Relaxed crystal structures

Ba2Zr5O9 (P4/mmm), relaxed in r2SCAN:
{"group": "P4/mmm", "cell": {"a": 4.256, "c": 13.055}, "sites": [["Ba", "2h", 0.5, 0.5, 0.1628], ["Zr", "1a", 0, 0, 0], ["Zr", "2g", 0, 0, 0.3182], ["Zr", "2e", 0, 0.5, 0.5], ["O", "2f", 0, 0.5, 0], ["O", "2g", 0, 0, 0.1597], ["O", "4i", 0, 0.5, 0.3229], ["O", "1d", 0.5, 0.5, 0.5]]}

CsBaPaZrO6 (F-43m), relaxed in r2SCAN:
{"group": "F-43m", "cell": {"a": 8.646}, "sites": [["Cs", "4c", 0.25, 0.25, 0.25], ["Ba", "4d", 0.75, 0.75, 0.75], ["Zr", "4a", 0, 0, 0], ["Pa", "4b", 0.5, 0.5, 0.5], ["O", "24f", 0.246, 0, 0]]}

BaZr(BO3)2 (C2/c), relaxed in r2SCAN:
{"group": "C2/c", "cell": {"a": 8.081, "b": 9.527, "c": 6.614, "beta": 108.87}, "sites": [["Ba", "4e", 0, 0.6332, 0.25], ["Zr", "4e", 0, 0.0881, 0.25], ["B", "8f", 0.2347, 0.8755, 0.2467], ["O", "8f", 0.071, 0.8846, 0.0908], ["O", "8f", 0.2691, -0.0102, 0.3805], ["O", "8f", 0.3352, 0.7591, 0.2777]]}

RbBaPaZrO6 (P4/nmm), relaxed in r2SCAN:
{"group": "P4/nmm", "origin": 1, "cell": {"a": 6.093, "c": 8.581}, "sites": [["Ba", "2c", 0, 0.5, 0.2168], ["Rb", "2c", 0, 0.5, 0.7607], ["Zr", "2a", 0, 0, 0], ["Pa", "2b", 0, 0, 0.5], ["O", "4d", 0.25, 0.25, 0], ["O", "4e", 0.25, 0.25, 0.5], ["O", "4f", 0, 0, 0.2463]]}

CsBaUZrO6 (P-421m), relaxed in r2SCAN:
{"group": "P-42_1m", "cell": {"a": 6.096, "c": 8.584}, "sites": [["Cs", "2c", 0, 0.5, 0.256], ["Ba", "2c", 0, 0.5, 0.7219], ["U", "2a", 0, 0, 0], ["Zr", "2b", 0, 0, 0.5], ["O", "4d", 0, 0, 0.2506], ["O", "4e", 0.2392, 0.7392, 0.9954], ["O", "4e", 0.251, 0.751, 0.4994]]}

CsBaNpZrO6 (P4/nmm), relaxed in r2SCAN:
{"group": "P4/nmm", "origin": 2, "cell": {"a": 6.088, "c": 8.525}, "sites": [["Cs", "2c", 0.25, 0.25, 0.2546], ["Ba", "2c", 0.25, 0.25, 0.7275], ["Np", "2a", 0.75, 0.25, 0], ["Zr", "2b", 0.75, 0.25, 0.5], ["O", "4d", 0, 0, 0], ["O", "4e", 0, 0, 0.5], ["O", "4f", 0.75, 0.25, 0.2484]]}

BaZr(BO3)2 (P21/m), relaxed in r2SCAN:
{"group": "P2_1/m", "cell": {"a": 7.859, "b": 5.193, "c": 6.233, "beta": 107.07}, "sites": [["Ba", "2e", 0.1456, 0.25, 0.2821], ["Zr", "2e", 0.625, 0.25, 0.1918], ["B", "2e", 0.1089, 0.25, 0.7604], ["B", "2e", 0.5961, 0.25, 0.7309], ["O", "2e", 0.9726, 0.25, 0.8468], ["O", "4f", 0.1806, 0.4778, 0.7056], ["O", "2e", 0.6043, 0.25, 0.5193], ["O", "4f", 0.5929, 0.4695, 0.8586]]}
